Relaxed structures from a DFT study of the D023 Al3Zr(114) / 7.7 Cl atoms per nm² / D023 Al3Zr(114) junction

They can include metastable forms and reference structures, such as a clean host or a free molecule. Learned potentials proposed many of the starting structures, and made any amorphous part.

The stack (Al120Cl9Zr40), relaxed in r2SCAN under constraints:
169
Lattice="10.6865 0 0 2.9968 10.9143 0 0 0 39" pbc="T T F"
Zr 3.944 4.786 6.5
Zr 5.442 10.243 6.5
Al 5.217 0.035 6.559
Zr 7.989 0.741 6.619
Al 10.935 1.399 6.559
Al 3.1 2.083 6.564
Al 5.966 2.763 6.559
Al 8.832 3.443 6.555
Al 11.684 4.128 6.559
Al 6.716 5.492 6.559
Zr 9.487 6.198 6.619
Al 12.433 6.856 6.559
Al 4.599 7.54 6.564
Al 7.465 8.22 6.559
Al 10.331 8.901 6.555
Al 13.183 9.585 6.559
Al 9.581 0.303 8.919
Al 1.747 0.987 8.924
Zr 4.693 1.646 8.865
Al 7.465 2.352 8.924
Al 2.496 3.716 8.924
Al 5.348 4.4 8.929
Al 8.214 5.08 8.924
Al 11.08 5.761 8.919
Al 3.245 6.445 8.924
Zr 6.191 7.103 8.865
Al 8.963 7.809 8.924
Al 3.994 9.173 8.924
Al 6.846 9.857 8.929
Al 9.712 10.538 8.924
Zr 10.237 3.058 8.983
Zr 11.735 8.515 8.983
Zr 6.964 3.961 11.217
Zr 8.457 9.415 11.2
Al 3.245 0.579 11.286
Al 6.089 1.266 11.283
Al 8.991 1.935 11.289
Al 1.157 2.616 11.283
Al 3.993 3.306 11.289
Al 9.737 4.653 11.303
Al 4.736 6.037 11.28
Al 7.588 6.717 11.288
Al 10.485 7.391 11.294
Al 2.657 8.07 11.287
Al 5.489 8.755 11.284
Al 11.236 10.117 11.285
Zr 1.802 5.369 11.377
Zr 3.311 10.828 11.39
Zr 7.709 0.812 13.547
Al 4.75 0.138 13.593
Al 5.514 2.905 13.605
Al 8.405 3.548 13.641
Al 6.206 5.601 13.561
Zr 9.193 6.267 13.588
Al 7.003 8.373 13.594
Al 9.867 9.022 13.609
Al 10.479 1.543 13.688
Zr 2.588 2.221 13.749
Al 11.248 4.257 13.737
Al 3.357 4.94 13.728
Al 11.987 6.979 13.689
Al 12.72 9.701 13.681
Al 4.901 10.388 13.711
Zr 4.068 7.684 13.783
Al 7.703 5.143 15.847
Al 4.439 1.695 15.937
Al 7.038 2.463 15.879
Al 5.95 7.141 15.917
Al 8.529 7.988 15.862
Al 9.253 10.621 15.871
Zr 11.398 8.615 15.988
Al 9.195 0.396 16.077
Al 1.259 1.113 16.076
Zr 9.922 3.134 16.1
Al 2.044 3.884 16.111
Al 10.76 5.91 16.054
Zr 6.295 9.988 16.123
Zr 4.86 4.505 16.181
Al 2.734 6.522 16.153
Al 3.461 9.338 16.158
Cl 9.248 5.082 17.812
Cl 2.845 0.982 17.934
Cl 4.765 8.844 18.032
Cl 10.283 2.161 18.699
Cl 5.219 4.151 18.668
Cl 11.334 8.814 18.704
Cl 2.094 6.009 19.296
Cl 7.306 7.366 19.509
Cl 8.368 10.492 19.537
Zr 11.929 7.839 21.096
Al 1.831 0.368 21.249
Zr 10.42 2.366 21.216
Al 3.368 5.833 21.205
Al 4.561 1.122 21.311
Al 2.562 3.014 21.257
Al 6.006 6.507 21.306
Al 4.058 8.554 21.275
Zr 5.344 3.794 21.416
Zr 6.869 9.247 21.372
Al 7.481 1.765 21.504
Al 8.223 4.405 21.514
Al 10.813 5.18 21.451
Al 9.796 9.848 21.547
Al 12.342 10.663 21.454
Al 9.099 7.211 21.567
Zr 2.019 4.701 23.596
Al 2.706 7.447 23.614
Al 1.222 1.986 23.663
Al 4.029 2.679 23.701
Al 4.792 5.375 23.722
Al 5.517 8.133 23.668
Zr 3.505 10.164 23.653
Al 6.27 10.881 23.675
Zr 6.064 0.633 23.795
Al 9.027 1.326 23.772
Al 6.887 3.353 23.774
Al 9.769 4.003 23.779
Zr 7.567 6.118 23.776
Al 10.569 6.771 23.81
Al 8.352 8.827 23.759
Al 11.304 9.458 23.807
Zr 2.78 1.547 26.006
Zr 4.273 7.006 25.987
Al 7.683 0.205 26.092
Al 10.526 0.883 26.097
Al 5.538 2.266 26.086
Al 11.282 3.619 26.096
Al 3.431 4.304 26.088
Al 6.29 4.989 26.087
Al 9.18 5.662 26.088
Al 12.033 6.343 26.096
Al 7.034 7.718 26.085
Al 12.786 9.074 26.1
Al 4.935 9.761 26.094
Al 7.782 10.444 26.089
Zr 8.32 2.963 26.172
Zr 9.809 8.424 26.165
Al 9.923 2.521 28.449
Zr 5.035 3.863 28.395
Al 11.422 7.978 28.449
Zr 6.533 9.321 28.395
Al 1.34 0.477 28.454
Al 4.192 1.161 28.459
Al 7.058 1.841 28.454
Al 2.089 3.205 28.454
Al 7.807 4.569 28.454
Zr 10.579 5.276 28.513
Al 2.838 5.934 28.454
Al 5.69 6.618 28.459
Al 8.556 7.298 28.454
Al 3.587 8.662 28.454
Al 9.305 10.027 28.454
Zr 12.077 10.733 28.513
Al 2.838 0.065 30.819
Zr 5.784 0.723 30.759
Al 8.556 1.429 30.819
Al 3.587 2.794 30.819
Al 6.439 3.478 30.823
Al 9.305 4.158 30.819
Al 1.485 4.838 30.814
Al 4.337 5.522 30.819
Zr 7.283 6.181 30.759
Al 10.054 6.887 30.819
Al 5.086 8.251 30.819
Al 7.938 8.935 30.823
Al 10.804 9.615 30.819
Al 2.983 10.295 30.814
Zr 0.641 2.136 30.878
Zr 2.14 7.593 30.878

The stack (Al120Cl9Zr40), relaxed in r2SCAN under constraints:
169
Lattice="10.6865 0 0 2.9968 10.9143 0 0 0 39" pbc="T T F"
Zr 3.944 4.786 6.5
Zr 5.442 10.243 6.5
Al 5.217 0.035 6.559
Zr 7.989 0.741 6.619
Al 10.935 1.399 6.559
Al 3.1 2.083 6.564
Al 5.966 2.763 6.559
Al 8.832 3.443 6.555
Al 11.684 4.128 6.559
Al 6.716 5.492 6.559
Zr 9.487 6.198 6.619
Al 12.433 6.856 6.559
Al 4.599 7.54 6.564
Al 7.465 8.22 6.559
Al 10.331 8.901 6.555
Al 13.183 9.585 6.559
Al 9.581 0.303 8.919
Al 1.747 0.987 8.924
Zr 4.693 1.646 8.865
Al 7.465 2.352 8.924
Al 2.496 3.716 8.924
Al 5.348 4.4 8.929
Al 8.214 5.08 8.924
Al 11.08 5.761 8.919
Al 3.245 6.445 8.924
Zr 6.191 7.103 8.865
Al 8.963 7.809 8.924
Al 3.994 9.173 8.924
Al 6.846 9.857 8.929
Al 9.712 10.538 8.924
Zr 10.237 3.058 8.983
Zr 11.735 8.515 8.983
Zr 6.957 3.956 11.217
Zr 8.453 9.416 11.205
Al 3.245 0.582 11.281
Al 6.09 1.263 11.282
Al 8.992 1.945 11.299
Al 1.157 2.619 11.286
Al 3.987 3.308 11.285
Al 9.74 4.659 11.292
Al 4.745 6.034 11.296
Al 7.592 6.717 11.28
Al 10.49 7.39 11.287
Al 2.663 8.073 11.284
Al 5.49 8.76 11.281
Al 11.231 10.121 11.287
Zr 1.822 5.368 11.407
Zr 3.302 10.835 11.365
Al 4.741 0.144 13.595
Zr 7.693 0.836 13.581
Al 5.469 2.915 13.573
Al 8.407 3.563 13.631
Al 6.245 5.58 13.601
Zr 9.209 6.27 13.555
Al 7.023 8.375 13.584
Al 9.877 9.029 13.598
Al 10.492 1.509 13.723
Al 11.218 4.242 13.694
Al 11.979 6.993 13.673
Al 12.732 9.705 13.654
Al 4.87 10.408 13.694
Zr 2.58 2.231 13.761
Al 3.415 4.941 13.797
Zr 4.087 7.692 13.788
Al 6.972 2.539 15.848
Al 9.257 10.599 15.846
Al 4.426 1.692 15.941
Al 7.784 5.146 15.877
Al 6.057 7.141 15.851
Al 8.603 7.945 15.907
Zr 11.413 8.617 15.949
Al 9.23 0.366 16.025
Al 3.499 9.404 16.049
Al 1.263 1.084 16.111
Zr 9.902 3.171 16.07
Al 1.996 3.853 16.101
Al 10.714 5.9 16.091
Al 2.704 6.587 16.134
Zr 6.344 9.965 16.131
Zr 4.841 4.553 16.356
Cl 8.359 1.788 17.785
Cl 3.146 3.297 18.05
Cl 3.902 6.474 18.074
Cl 10.405 4.254 18.628
Cl 11.73 8.691 18.648
Cl 6.13 9.539 18.607
Cl 6.215 4.256 18.667
Cl 0.656 1.16 19.264
Cl 5.746 0.288 19.482
Zr 10.679 3.086 21.037
Al 2.097 1.064 21.124
Al 2.863 3.737 21.118
Al 3.628 6.516 21.063
Zr 12.176 8.52 21.127
Al 4.786 1.806 21.215
Al 6.379 7.177 21.202
Al 4.293 9.136 21.215
Zr 7.093 9.917 21.207
Zr 5.658 4.464 21.29
Al 9.587 0.437 21.358
Al 7.782 2.451 21.439
Al 8.477 5.1 21.449
Al 11.042 5.91 21.364
Al 9.214 7.885 21.381
Al 10.048 10.518 21.432
Al 1.459 2.676 23.518
Zr 2.265 5.391 23.492
Zr 3.772 10.837 23.498
Al 3.551 0.614 23.57
Al 4.289 3.374 23.585
Al 5.04 6.105 23.569
Al 2.969 8.121 23.578
Al 5.795 8.804 23.576
Al 8.629 9.49 23.64
Zr 6.323 1.319 23.686
Al 9.291 2.01 23.681
Al 7.132 4.042 23.683
Al 10.036 4.683 23.679
Al 10.78 7.47 23.67
Al 11.553 10.145 23.717
Zr 7.831 6.786 23.754
Zr 3.031 2.229 25.882
Zr 4.538 7.69 25.903
Al 5.042 0.21 25.978
Al 7.942 0.887 25.989
Al 10.791 1.57 25.985
Al 5.792 2.939 25.986
Al 11.546 4.304 25.984
Al 3.686 4.988 25.983
Al 6.538 5.668 25.993
Al 9.448 6.343 25.998
Al 12.287 7.024 25.986
Al 7.292 8.41 25.988
Al 13.043 9.755 26.001
Al 5.189 10.445 25.986
Zr 8.575 3.648 26.074
Zr 10.072 9.109 26.063
Al 10.183 3.205 28.347
Zr 5.295 4.547 28.293
Al 11.682 8.662 28.347
Zr 6.793 10.004 28.293
Zr 9.34 0.502 28.411
Al 1.6 1.16 28.352
Al 4.452 1.844 28.357
Al 7.318 2.525 28.352
Al 2.349 3.889 28.352
Al 8.067 5.253 28.352
Zr 10.839 5.959 28.411
Al 3.098 6.617 28.352
Al 5.95 7.301 28.357
Al 8.816 7.982 28.352
Al 3.847 9.346 28.352
Al 9.565 10.71 28.352
Al 0.246 0.065 30.712
Al 3.098 0.749 30.717
Zr 6.044 1.407 30.658
Al 8.816 2.113 30.717
Al 3.847 3.477 30.717
Al 6.699 4.161 30.722
Al 9.565 4.842 30.717
Al 1.745 5.522 30.712
Al 4.597 6.206 30.717
Zr 7.543 6.864 30.658
Al 10.314 7.57 30.717
Al 5.346 8.935 30.717
Al 8.198 9.619 30.722
Al 11.064 10.299 30.717
Zr 0.901 2.819 30.776
Zr 2.4 8.276 30.776

The stack (Al123Cl9Zr41), relaxed in r2SCAN under constraints:
173
Lattice="10.6865 0 0 2.9968 10.9143 0 0 0 39" pbc="T T F"
Zr 3.944 4.786 6.5
Zr 5.442 10.243 6.5
Al 5.217 0.035 6.559
Zr 7.989 0.741 6.619
Al 10.935 1.399 6.559
Al 3.1 2.083 6.564
Al 5.966 2.763 6.559
Al 8.832 3.443 6.555
Al 11.684 4.128 6.559
Al 6.716 5.492 6.559
Zr 9.487 6.198 6.619
Al 12.433 6.856 6.559
Al 4.599 7.54 6.564
Al 7.465 8.22 6.559
Al 10.331 8.901 6.555
Al 13.183 9.585 6.559
Al 9.581 0.303 8.919
Al 1.747 0.987 8.924
Zr 4.693 1.646 8.865
Al 7.465 2.352 8.924
Al 2.496 3.716 8.924
Al 5.348 4.4 8.929
Al 8.214 5.08 8.924
Al 11.08 5.761 8.919
Al 3.245 6.445 8.924
Zr 6.191 7.103 8.865
Al 8.963 7.809 8.924
Al 3.994 9.173 8.924
Al 6.846 9.857 8.929
Al 9.712 10.538 8.924
Zr 10.237 3.058 8.983
Zr 11.735 8.515 8.983
Zr 6.96 3.958 11.2
Zr 8.459 9.416 11.208
Al 3.239 0.58 11.274
Al 6.101 1.259 11.282
Al 8.991 1.932 11.288
Al 1.159 2.617 11.284
Al 3.992 3.297 11.282
Al 9.742 4.659 11.291
Al 4.741 6.037 11.279
Al 7.594 6.719 11.281
Al 10.494 7.396 11.297
Al 2.652 8.076 11.295
Al 5.483 8.761 11.28
Al 11.236 10.111 11.296
Zr 1.808 5.376 11.4
Zr 3.307 10.824 11.38
Al 4.713 0.171 13.56
Zr 7.705 0.813 13.583
Al 5.495 2.904 13.607
Al 8.417 3.558 13.591
Al 6.233 5.579 13.568
Zr 9.217 6.278 13.57
Al 6.991 8.386 13.563
Al 9.927 9.016 13.627
Al 10.502 1.524 13.681
Al 11.252 4.249 13.701
Al 3.378 4.941 13.712
Al 11.988 6.971 13.726
Al 12.732 9.709 13.707
Al 4.886 10.405 13.722
Zr 2.583 2.23 13.759
Zr 4.065 7.696 13.793
Al 7.788 5.143 15.82
Al 5.992 7.153 15.829
Al 8.511 7.984 15.802
Al 9.175 10.621 15.803
Al 7.054 2.515 15.862
Al 9.27 0.461 16.028
Al 4.378 1.785 15.963
Zr 9.945 3.168 15.98
Al 1.251 1.104 16.124
Zr 4.852 4.53 16.069
Al 10.728 5.856 16.15
Zr 11.447 8.565 16.076
Al 3.495 9.37 16.133
Al 2.813 6.536 16.156
Zr 6.326 10.013 16.219
Al 2.086 3.813 16.251
Cl 10.469 10.33 17.758
Cl 4.846 8.685 18.39
Cl 4.271 0.053 18.52
Cl 5.44 5.135 18.546
Al 2.413 7.892 18.547
Cl 9.778 3.383 18.582
Al 2.959 5.251 18.627
Al 10.462 7.183 18.721
Cl 8.225 7.575 18.784
Cl 6.904 2.252 18.862
Zr 4.446 2.714 19.033
Cl 1.928 2.037 19.134
Cl 13.295 10.868 19.269
Al 9.898 3.1 20.997
Al 10.759 5.705 21.117
Al 11.5 8.461 21.118
Al 9.121 0.289 21.211
Zr 2.162 3.722 21.18
Al 3.049 6.441 21.196
Zr 3.605 9.208 21.154
Al 7.97 5.021 21.334
Al 9.471 10.453 21.299
Al 1.819 0.874 21.42
Zr 7.093 2.326 21.422
Zr 8.692 7.746 21.385
Al 4.988 4.349 21.497
Al 5.766 7.164 21.541
Al 6.572 9.77 21.478
Al 4.353 1.671 21.642
Zr 10.533 1.408 23.493
Zr 12.026 6.86 23.542
Al 11.355 4.11 23.604
Al 9.268 6.135 23.646
Al 12.844 9.58 23.602
Al 7.75 0.705 23.693
Al 8.509 3.424 23.664
Al 3.495 4.791 23.709
Al 4.234 7.526 23.737
Al 10.021 8.879 23.651
Al 2.752 2.092 23.778
Al 5.636 2.746 23.794
Zr 6.467 5.445 23.791
Al 7.167 8.185 23.759
Al 5.005 10.208 23.756
Zr 7.977 10.885 23.83
Zr 9.763 4.546 25.961
Al 2.006 5.204 26.048
Zr 11.264 10 25.961
Al 3.353 0.43 26.081
Al 6.253 1.108 26.077
Al 9.121 1.788 26.05
Al 1.246 2.477 26.063
Al 7.003 3.83 26.064
Al 4.844 5.894 26.058
Al 7.753 6.562 26.065
Al 10.625 7.238 26.062
Al 2.753 7.933 26.055
Zr 5.715 8.588 26.147
Al 8.504 9.281 26.072
Al 3.504 10.664 26.052
Zr 4.21 3.131 26.157
Al 9.693 0.16 28.426
Al 4.725 1.524 28.426
Zr 7.497 2.23 28.367
Al 10.443 2.888 28.426
Al 2.608 3.572 28.421
Al 5.474 4.252 28.426
Al 8.34 4.933 28.431
Al 11.192 5.617 28.426
Al 6.223 6.981 28.426
Zr 8.995 7.687 28.367
Al 11.941 8.345 28.426
Al 4.107 9.029 28.421
Al 6.972 9.71 28.426
Al 9.838 10.39 28.431
Zr 1.953 0.818 28.485
Zr 3.451 6.275 28.485
Zr 6.747 5.37 30.731
Zr 8.246 10.827 30.731
Al 8.195 0.571 30.791
Al 0.361 1.255 30.786
Al 3.226 1.935 30.791
Al 6.092 2.616 30.795
Al 8.944 3.3 30.791
Al 3.976 4.664 30.791
Al 9.693 6.028 30.791
Al 1.859 6.712 30.786
Al 4.725 7.393 30.791
Al 7.591 8.073 30.795
Al 10.443 8.757 30.791
Al 5.474 10.121 30.791
Zr 1.204 3.958 30.85
Zr 2.702 9.415 30.85

The stack (Al120Cl9Zr40), relaxed in r2SCAN under constraints:
169
Lattice="10.6865 0 0 2.9968 10.9143 0 0 0 39" pbc="T T F"
Zr 3.944 4.786 6.5
Zr 5.442 10.243 6.5
Al 5.217 0.035 6.559
Zr 7.989 0.741 6.619
Al 10.935 1.399 6.559
Al 3.1 2.083 6.564
Al 5.966 2.763 6.559
Al 8.832 3.443 6.555
Al 11.684 4.128 6.559
Al 6.716 5.492 6.559
Zr 9.487 6.198 6.619
Al 12.433 6.856 6.559
Al 4.599 7.54 6.564
Al 7.465 8.22 6.559
Al 10.331 8.901 6.555
Al 13.183 9.585 6.559
Al 9.581 0.303 8.919
Al 1.747 0.987 8.924
Zr 4.693 1.646 8.865
Al 7.465 2.352 8.924
Al 2.496 3.716 8.924
Al 5.348 4.4 8.929
Al 8.214 5.08 8.924
Al 11.08 5.761 8.919
Al 3.245 6.445 8.924
Zr 6.191 7.103 8.865
Al 8.963 7.809 8.924
Al 3.994 9.173 8.924
Al 6.846 9.857 8.929
Al 9.712 10.538 8.924
Zr 10.237 3.058 8.983
Zr 11.735 8.515 8.983
Zr 6.958 3.952 11.212
Zr 8.454 9.415 11.205
Al 3.242 0.577 11.291
Al 6.094 1.26 11.284
Al 8.993 1.938 11.299
Al 1.155 2.616 11.292
Al 3.986 3.304 11.272
Al 9.735 4.654 11.289
Al 4.742 6.038 11.287
Al 7.58 6.72 11.282
Al 10.49 7.394 11.284
Al 2.657 8.074 11.289
Al 5.486 8.76 11.294
Al 11.24 10.121 11.29
Zr 1.802 5.371 11.37
Zr 3.315 10.834 11.395
Al 5.481 2.922 13.55
Zr 9.192 6.274 13.53
Al 4.749 0.127 13.588
Zr 7.716 0.825 13.587
Al 8.4 3.571 13.634
Al 6.242 5.604 13.611
Al 6.989 8.374 13.614
Al 9.906 9.013 13.593
Al 10.484 1.534 13.708
Al 11.224 4.254 13.693
Al 3.374 4.942 13.682
Al 11.99 6.952 13.706
Al 12.747 9.688 13.691
Zr 2.576 2.226 13.789
Zr 4.074 7.673 13.764
Al 4.888 10.387 13.774
Al 6.998 2.549 15.844
Al 8.553 7.961 15.839
Al 9.278 10.592 15.831
Al 4.502 1.69 15.863
Al 7.779 5.177 15.888
Al 2.021 3.944 16.037
Al 5.937 7.168 15.957
Zr 11.391 8.594 15.987
Al 9.265 0.336 16.056
Zr 9.927 3.147 16.075
Zr 4.832 4.524 16.113
Al 10.649 5.888 16.075
Al 1.247 1.086 16.161
Al 2.733 6.547 16.211
Al 3.513 9.311 16.167
Zr 6.383 9.997 16.291
Cl 8.265 1.85 17.802
Cl 2.625 1.006 18.029
Cl 4.866 3.967 18.599
Cl 10.952 8.836 18.602
Cl 10.919 3.486 18.667
Cl 7.262 9.24 18.655
Cl 2.509 6.485 19.204
Cl 3.421 9.591 19.167
Cl 7.474 5.678 19.471
Zr 12.379 8.438 20.909
Al 2.365 0.983 21.112
Al 3.815 6.391 21.115
Al 4.575 9.124 21.105
Al 5.117 1.598 21.168
Zr 10.926 2.99 21.153
Al 3.054 3.571 21.228
Zr 5.832 4.349 21.186
Al 6.468 7.163 21.204
Zr 7.344 9.819 21.311
Al 9.744 0.371 21.357
Al 7.962 2.348 21.374
Al 8.756 4.96 21.422
Al 11.251 5.83 21.398
Al 9.474 7.849 21.431
Al 10.161 10.465 21.365
Al 3.161 8.04 23.447
Zr 2.489 5.282 23.479
Zr 3.989 10.751 23.467
Al 3.774 0.562 23.568
Al 1.694 2.569 23.585
Al 4.532 3.252 23.568
Al 7.35 3.942 23.632
Al 5.267 5.97 23.555
Al 6.028 8.749 23.6
Al 11.742 10.046 23.645
Zr 6.572 1.238 23.73
Al 9.509 1.923 23.666
Al 10.272 4.599 23.715
Zr 8.036 6.691 23.669
Al 11.009 7.383 23.674
Al 8.858 9.415 23.674
Zr 3.268 2.144 25.895
Zr 4.746 7.602 25.854
Al 5.266 0.117 25.975
Al 8.174 0.796 25.983
Al 11.013 1.479 25.976
Al 6.022 2.86 25.973
Zr 8.797 3.562 26.05
Al 11.769 4.213 25.991
Al 3.916 4.9 25.969
Al 6.76 5.58 25.96
Al 9.656 6.256 25.98
Al 12.513 6.937 25.966
Al 7.514 8.307 25.972
Al 13.264 9.668 25.959
Al 5.403 10.357 25.973
Zr 10.303 9.013 26.054
Al 1.825 1.072 28.337
Al 4.677 1.756 28.341
Al 7.543 2.436 28.337
Al 10.408 3.116 28.332
Al 2.574 3.8 28.337
Zr 5.52 4.459 28.277
Al 8.292 5.165 28.337
Al 3.323 6.529 28.337
Al 6.175 7.213 28.341
Al 9.041 7.893 28.337
Al 11.907 8.573 28.332
Al 4.072 9.258 28.337
Zr 7.018 9.916 28.277
Al 9.79 10.622 28.337
Zr 9.565 0.414 28.396
Zr 11.064 5.871 28.396
Zr 6.269 1.319 30.642
Zr 7.768 6.776 30.642
Al 3.323 0.66 30.701
Al 9.041 2.025 30.701
Al 4.072 3.389 30.701
Al 6.924 4.073 30.706
Al 9.79 4.753 30.701
Al 1.97 5.433 30.697
Al 4.822 6.117 30.701
Al 10.539 7.482 30.701
Al 5.571 8.846 30.701
Al 8.423 9.53 30.706
Al 11.289 10.21 30.701
Al 3.468 10.891 30.697
Zr 1.126 2.731 30.761
Zr 2.625 8.188 30.761

The stack (Al120Cl9Zr40), relaxed in r2SCAN under constraints:
169
Lattice="10.6865 0 0 2.9968 10.9143 0 0 0 39" pbc="T T F"
Zr 3.944 4.786 6.5
Zr 5.442 10.243 6.5
Al 5.217 0.035 6.559
Zr 7.989 0.741 6.619
Al 10.935 1.399 6.559
Al 3.1 2.083 6.564
Al 5.966 2.763 6.559
Al 8.832 3.443 6.555
Al 11.684 4.128 6.559
Al 6.716 5.492 6.559
Zr 9.487 6.198 6.619
Al 12.433 6.856 6.559
Al 4.599 7.54 6.564
Al 7.465 8.22 6.559
Al 10.331 8.901 6.555
Al 13.183 9.585 6.559
Al 9.581 0.303 8.919
Al 1.747 0.987 8.924
Zr 4.693 1.646 8.865
Al 7.465 2.352 8.924
Al 2.496 3.716 8.924
Al 5.348 4.4 8.929
Al 8.214 5.08 8.924
Al 11.08 5.761 8.919
Al 3.245 6.445 8.924
Zr 6.191 7.103 8.865
Al 8.963 7.809 8.924
Al 3.994 9.173 8.924
Al 6.846 9.857 8.929
Al 9.712 10.538 8.924
Zr 10.237 3.058 8.983
Zr 11.735 8.515 8.983
Zr 6.963 3.966 11.211
Zr 8.453 9.419 11.206
Al 3.241 0.573 11.287
Al 6.09 1.268 11.282
Al 8.993 1.937 11.292
Al 1.154 2.616 11.284
Al 3.993 3.309 11.293
Al 9.737 4.656 11.298
Al 4.737 6.039 11.28
Al 7.596 6.72 11.278
Al 10.488 7.392 11.292
Al 2.661 8.072 11.29
Al 5.489 8.756 11.288
Al 11.236 10.116 11.286
Zr 1.809 5.368 11.381
Zr 3.311 10.826 11.39
Zr 7.696 0.815 13.546
Al 4.741 0.151 13.591
Al 5.507 2.91 13.619
Al 8.4 3.545 13.629
Al 6.212 5.598 13.551
Zr 9.195 6.263 13.583
Al 7.019 8.388 13.592
Al 9.88 9.018 13.599
Al 10.487 1.523 13.708
Al 11.226 4.248 13.697
Al 3.384 4.952 13.74
Al 11.993 6.984 13.681
Al 12.723 9.709 13.678
Al 4.904 10.4 13.738
Zr 2.578 2.244 13.751
Zr 4.085 7.696 13.796
Al 7.725 5.108 15.822
Al 7.021 2.469 15.884
Al 6.041 7.14 15.851
Al 8.566 7.976 15.874
Al 9.248 10.614 15.851
Al 1.29 1.076 16.038
Al 4.401 1.692 15.953
Al 10.769 5.895 16.05
Zr 11.393 8.616 15.976
Al 9.184 0.402 16.06
Zr 9.932 3.134 16.075
Al 2.029 3.885 16.123
Al 2.725 6.554 16.099
Zr 4.861 4.548 16.199
Al 3.444 9.368 16.178
Zr 6.311 9.963 16.243
Cl 9.15 5.045 17.804
Cl 3.411 3.184 17.974
Cl 4.574 9.043 18.124
Cl 10.489 2.122 18.564
Cl 5.691 5.604 18.58
Cl 11.298 8.698 18.653
Cl 7.523 10.041 18.878
Cl 6.32 1.859 19.146
Cl 1.767 5.704 19.412
Zr 4.738 0.7 21.032
Al 7.585 1.399 21.022
Al 8.93 6.87 21.048
Al 8.322 4.208 21.108
Zr 6.153 6.151 21.082
Zr 11.784 7.615 21.122
Al 6.651 8.967 21.131
Zr 10.334 2.127 21.238
Al 10.949 4.847 21.194
Al 9.828 9.678 21.226
Al 12.555 10.351 21.153
Al 1.782 0.083 21.365
Al 2.495 2.721 21.368
Al 5.021 3.551 21.373
Al 3.305 5.582 21.394
Al 4.037 8.225 21.351
Zr 6.967 3.043 23.432
Zr 8.447 8.517 23.447
Al 6.123 0.35 23.519
Al 8.996 1.017 23.537
Al 9.735 3.739 23.544
Al 7.683 5.788 23.489
Al 10.46 6.473 23.474
Al 11.24 9.191 23.533
Al 1.165 1.691 23.619
Al 4.021 2.335 23.641
Zr 1.836 4.452 23.639
Al 2.621 7.174 23.583
Al 5.532 7.82 23.604
Al 6.286 10.561 23.601
Al 4.83 5.126 23.669
Zr 3.33 9.902 23.673
Zr 9.232 5.358 25.841
Zr 10.723 10.814 25.836
Al 10.487 0.608 25.934
Al 5.55 1.969 25.941
Al 8.379 2.655 25.933
Al 11.237 3.334 25.93
Al 3.447 4.008 25.937
Al 6.298 4.687 25.943
Al 11.981 6.075 25.915
Al 7.045 7.419 25.926
Al 9.879 8.112 25.929
Al 12.731 8.79 25.934
Al 4.952 9.458 25.932
Al 7.79 10.148 25.928
Zr 2.582 1.309 26.023
Zr 4.072 6.764 26.006
Zr 9.987 2.21 28.237
Zr 11.486 7.667 28.237
Al 1.323 0.187 28.296
Al 4.189 0.867 28.291
Al 7.041 1.551 28.296
Al 2.073 2.916 28.296
Al 7.79 4.28 28.296
Al 10.642 4.964 28.301
Al 2.822 5.644 28.296
Al 5.688 6.324 28.291
Al 8.54 7.008 28.296
Al 3.571 8.373 28.296
Al 9.289 9.737 28.296
Al 12.141 10.421 28.301
Zr 4.844 3.622 28.355
Zr 6.343 9.079 28.355
Zr 1.548 4.527 30.601
Zr 3.047 9.984 30.601
Zr 5.594 0.482 30.72
Al 8.54 1.14 30.661
Al 0.705 1.824 30.666
Al 3.571 2.504 30.661
Al 6.437 3.184 30.656
Al 9.289 3.868 30.661
Al 4.32 5.233 30.661
Zr 7.092 5.939 30.72
Al 10.038 6.597 30.661
Al 2.204 7.281 30.666
Al 5.069 7.961 30.661
Al 7.935 8.642 30.656
Al 10.787 9.326 30.661
Al 5.819 10.69 30.661
